Relaxed surfaces of GeS2Se (R-3)

Miller indices refer to the conventional cell with roughly a = 14.6 Å, c = 10.6 Å. A slab's termination, or an adsorbate's site, needn't be the most stable one. Unless it was free, the lattice is the bulk crystal's, which may come from another functional.

A (10-11) slab (12 Ge, 24 S and 12 Se atoms), relaxed in r2SCAN with the first 24 atoms held:
48
Lattice="9.2965 0 0 -2.3783 8.9871 0 0 0 30.4183" pbc="T T F"
S 3.403 0.969 11.256
Se 5.661 6.236 11.616
Ge 1.248 1.126 11.862
Se 4.283 7.81 12.678
S 1.115 2.918 13.177
Se 2.409 6.493 13.186
Se 6.454 5.02 13.459
S -1.548 8.595 13.468
Se 4.58 3.704 13.967
Ge 0.697 1.401 14.783
Se 3.202 5.278 15.029
S 7.839 1.557 15.389
S 2.772 8.749 16.038
S -0.5 6.935 16.117
S 2.031 1.597 16.556
Ge 0.703 8.633 16.911
S 6.327 4.541 17.066
Ge 7.687 2.761 17.257
Ge -1.202 5.663 17.827
S 0.158 3.883 18.019
Ge 3.404 8.778 18.173
S 4.454 6.827 18.529
S 6.985 1.489 18.967
S 1.335 8.663 19.047
S 2.224 4.302 7.544
S 4.321 1.112 7.731
S 7.421 3.177 7.681
S 4.222 4.719 7.798
S -0.241 7.428 8.372
Ge 5.361 2.886 8.591
Ge 1.167 5.75 8.988
Ge 1.281 8.735 9.371
Ge 8.149 2.963 9.786
S 2.726 7.076 9.823
S -0.057 1.002 10.04
S 0.06 4.647 10.629
S 6.104 2.78 10.704
S -1.387 6.929 19.655
Ge 5.77 6.651 20.306
S 5.41 4.653 21.161
Se 2.105 5.781 21.457
Se 1.473 3.513 21.677
S 5.236 7.921 22.004
Se 0.414 6.869 22.72
Ge 4.546 5.871 22.94
Se 2.042 3.026 23.888
Se 1.04 6.357 24.912
Se 0.364 4.122 25.104

A (12-32) slab (18 Ge, 36 S and 18 Se atoms), relaxed in r2SCAN with the first 30 atoms held:
72
Lattice="11.3415 0 0 -3.8989 16.9792 0 0 0 25.9996" pbc="T T F"
Ge 7.26 4.617 11.079
S 5.907 6.412 11.057
S 2.844 7.633 11.105
S 1.401 4.181 11.151
S 0.733 0.956 11.312
S 2.992 11.193 11.28
S 9.34 5.083 11.727
S 5.19 15.89 11.977
S 6.355 3.039 12.392
S 0.196 9.781 12.424
S 0.345 13.341 12.599
S -2.718 14.562 12.647
Ge 7.27 16.357 12.625
S 1.787 16.793 12.553
Se 7.915 8.774 12.991
Ge 1.535 11.475 12.969
Se 6.135 11.927 12.994
Se 5.729 9.618 13.092
Ge 3.754 16.55 13.57
Ge 1.206 15.011 13.795
Se 3.13 4.963 14.273
Se 2.724 2.655 14.372
Ge 7.324 3.106 14.396
Se 0.944 5.807 14.375
S 0.236 0.02 14.718
Ge -2.309 15.204 14.74
S 8.515 1.241 14.766
S 3.173 14.768 14.812
S 8.663 4.801 14.942
S 2.505 11.543 14.973
Se 2.103 14.147 6.071
Se 0.175 12.896 6.479
Se 1.355 16.33 6.506
Ge -2.436 16.083 7.244
S 1.849 1.302 7.944
S 3.322 5.397 8.272
S 6.848 16.006 8.447
S 0.759 9.679 8.688
Se 0.068 12.834 8.807
Se 1.253 16.367 8.837
S -0.069 6.22 8.897
S 9.9 2.663 8.966
S 6.712 3.887 8.989
Ge 0.078 0.956 9.192
Se -0.689 15.106 9.298
Ge 5.132 5.332 9.351
Ge 1.835 6.061 10.001
Ge -0.579 4.363 10.096
Se 8.666 11.264 10.424
Ge 1.569 9.58 10.611
Se 8.347 8.952 10.685
Se 6.521 12.155 10.68
S -0.23 15.66 15.389
S 5.848 7.203 15.813
S -0.636 9.604 15.797
S 7.416 10.098 16.019
S 5.876 3.503 16.084
S 2.84 8.218 16.12
Ge 1.443 10.049 16.221
Ge 7.02 5.431 16.329
S 8.13 13.883 16.393
Se 2.293 2.396 16.666
Se 0.482 5.546 16.663
Se 0.113 3.239 16.804
Ge -2.158 10.668 17.189
S -1.722 12.893 17.409
Ge 7.148 8.35 17.48
Ge 3.662 9.181 17.859
S 8.015 6.336 18.108
S 2.144 10.666 18.318
S 5.444 9.043 18.99
S 8.773 9.465 18.968

A (01-12) slab (12 Ge, 24 S and 12 Se atoms), relaxed in r2SCAN with the first 22 atoms held:
48
Lattice="9.2965 0 0 0 14.7333 0 0 0 25.8539" pbc="T T F"
Se 4.787 0.682 10.663
Ge 8.161 7.064 10.912
Se 6.661 2.052 11.001
S 3.403 4.626 11.064
Se 5.58 13.363 11.477
S 6.092 6.47 11.561
Ge 1.248 4.407 11.651
Ge 0.769 10.024 11.862
S 0.83 2.243 12.098
S 0.067 8.002 12.535
S 8.705 11.593 12.725
S 2.536 10.507 13.129
S 1.878 14.098 13.318
S 1.115 5.123 13.756
Ge 1.176 12.076 13.992
Ge 0.697 2.959 14.203
S 5.15 0.897 14.293
Se 5.661 8.737 14.377
S 7.839 2.74 14.789
Ge 3.081 0.302 14.942
Se 4.58 5.314 14.853
Se 6.454 6.685 15.191
S 3.498 9.91 7.047
S 2.27 3.446 7.669
S 4.701 6.184 8.018
Ge 3.326 4.681 8.87
Ge 2.874 9.701 8.954
Se 7.987 1.406 9.169
S 7.468 8.299 9.156
Se 6.883 12.674 9.646
Ge 5.466 7.445 9.694
S 0.905 10.411 9.661
Se 8.772 14.052 9.873
S 9.271 5.31 10.049
S 3.94 8.799 10.631
S 7.301 13.3 15.223
S 1.971 2.056 15.805
Se 2.469 8.047 15.981
Se 4.358 9.426 16.207
S 1.04 11.689 16.192
Ge 5.775 14.655 16.16
Se 3.255 5.961 16.684
S 3.774 13.801 16.698
Ge 8.367 12.399 16.9
Ge 7.915 2.685 16.984
S 6.541 1.183 17.836
S 8.971 3.921 18.185
S 7.744 12.189 18.807
